Relaxed structures: In0.25Ga0.75As0.6875Sb0.3125/In0.25Ga0.75As0.4375Sb0.5625 on InP(001)

Each layer is strained to the substrate's lattice, and an alloy is one quasirandom cell.

A superlattice of the two layers (As29Ga37In11Sb19), relaxed in r2SCAN:
96
Lattice="8.3226 0 0 0 8.3226 0 0 0 36.1635" pbc="T T T"
Ga 4.259 4.101 0.734
Ga 4.203 0.045 0.837
Ga 8.211 4.219 0.811
In 8.293 8.274 0.922
Sb 2.104 4.169 2.237
As 2.208 0.005 2.299
As 6.203 4.174 2.28
As 6.119 8.315 2.39
Ga 2.129 1.998 3.732
Ga 6.192 2.096 3.721
Ga 6.172 6.229 3.739
Ga 2.145 6.336 3.722
As 0.01 2.044 5.008
As 0.025 6.275 5.002
As 4.146 2.067 5.194
As 4.126 6.255 5.195
In 0.131 4.155 6.545
Ga 4.069 4.167 6.542
In 0.025 0.001 6.647
Ga 4.149 8.312 6.626
Sb 6.151 4.226 8.077
As 6.136 8.262 8.069
As 2.203 0.018 8.176
As 2.22 4.137 8.155
Ga 2.152 6.227 9.524
Ga 2.237 2.089 9.621
Ga 6.182 6.352 9.573
In 6.109 1.979 9.681
Sb 0.004 6.209 11.049
Sb 0.105 2.126 11.146
Sb 4.159 6.275 11.218
As 4.071 2.04 11.307
Ga 4.228 4.083 12.686
Ga 8.226 4.184 12.713
Ga 4.109 0.066 12.812
In 0.048 8.304 12.856
As 6.137 0.023 14.239
As 6.222 4.139 14.172
Sb 2.077 4.165 14.203
As 2.183 0.013 14.367
Ga 6.225 2.077 15.631
Ga 6.207 6.245 15.575
Ga 2.109 6.297 15.727
Ga 2.088 2.039 15.759
As 8.28 6.256 16.995
As 4.193 2.082 17.102
As 8.282 2.063 17.055
As 4.201 6.241 17.054
Ga 4.232 4.188 18.434
Ga 8.235 4.177 18.389
Ga 8.29 8.301 18.429
Ga 4.192 8.295 18.462
As 2.058 8.256 19.803
As 6.261 8.261 19.838
Sb 2.062 4.218 19.921
As 6.245 4.224 19.851
Ga 6.269 6.257 21.257
In 6.227 2.068 21.393
Ga 2.032 6.385 21.394
In 2.111 1.93 21.512
Sb 4.204 6.351 22.845
Sb 8.254 6.297 23.001
As 4.211 1.914 23.051
Sb 8.285 2.071 23.25
In 4.169 4.096 24.447
Ga 4.275 0.006 24.585
Ga 8.283 4.253 24.671
Ga 8.168 8.273 24.762
Sb 2.118 8.25 26.108
Sb 2.056 4.26 26.202
As 6.162 8.319 26.208
Sb 6.234 4.16 26.289
Ga 6.138 6.366 27.725
Ga 6.169 1.951 27.757
Ga 2.192 6.285 27.821
In 2.162 2.065 27.855
As 4.197 6.288 29.243
Sb 8.299 6.299 29.264
As 4.291 2.039 29.362
Sb 8.206 2.02 29.412
Ga 4.277 4.206 30.625
Ga 8.182 4.203 30.832
Ga 4.181 8.277 30.764
Ga 0.002 8.272 30.984
Sb 2.137 4.214 32.169
As 6.157 4.255 32.22
As 6.188 8.224 32.241
As 2.147 8.254 32.264
In 6.123 2.073 33.733
Ga 6.183 6.245 33.682
Ga 2.135 6.296 33.754
In 2.221 2.016 33.878
Sb 8.29 6.197 35.243
Sb 8.281 2.141 35.438
Sb 4.194 6.265 35.379
As 4.229 2.043 35.557
